Relaxed surfaces of CdTe (F-43m)

Miller indices refer to the conventional cell with roughly a = 6.5 Å. A slab's termination, or an adsorbate's site, needn't be the most stable one. Unless it was free, the lattice is the bulk crystal's, which may come from another functional.

A (210) slab (22 Cd and 22 Te atoms), relaxed in r2SCAN+rVV10:
44
Lattice="6.5201 0 0 0 14.5794 0 0 0 30.4173" pbc="T T F"
Te 1.322 5.067 7.505
Te 4.703 12.25 7.805
Cd 0.039 13.969 8.541
Cd 3.086 3.914 9.051
Te 4.653 7.868 9.094
Cd 6.012 10.211 9.262
Te 1.96 0.937 9.493
Cd 0.125 5.99 9.795
Cd 3.307 13.094 10.166
Te 5.058 3.717 10.908
Te 1.683 10.872 10.852
Cd 3.379 8.566 11.46
Cd 0.1 1.435 11.615
Te 1.604 6.518 12.207
Te 4.989 13.817 12.326
Cd 3.294 4.399 13.007
Cd 0.095 11.61 13.074
Te 4.91 9.454 13.695
Te 1.669 2.216 13.816
Cd 0.024 7.261 14.411
Cd 3.33 0.048 14.493
Te 4.906 5.103 15.209
Te 1.743 12.392 15.209
Cd 3.33 10.158 15.924
Cd 0.024 2.944 16.006
Te 1.669 7.989 16.601
Te 4.91 0.752 16.723
Cd 0.095 13.175 17.344
Cd 3.294 5.807 17.41
Te 4.989 10.968 18.091
Te 1.604 3.688 18.21
Cd 0.1 8.771 18.802
Cd 3.379 1.639 18.957
Te 5.058 6.489 19.51
Te 1.683 13.912 19.565
Cd 3.307 11.691 20.252
Cd 0.125 4.216 20.623
Te 1.96 9.268 20.924
Cd 6.012 14.574 21.156
Te 4.653 2.337 21.323
Cd 3.086 6.291 21.366
Cd 0.039 10.815 21.876
Te 4.703 12.535 22.612
Te 1.322 5.139 22.912
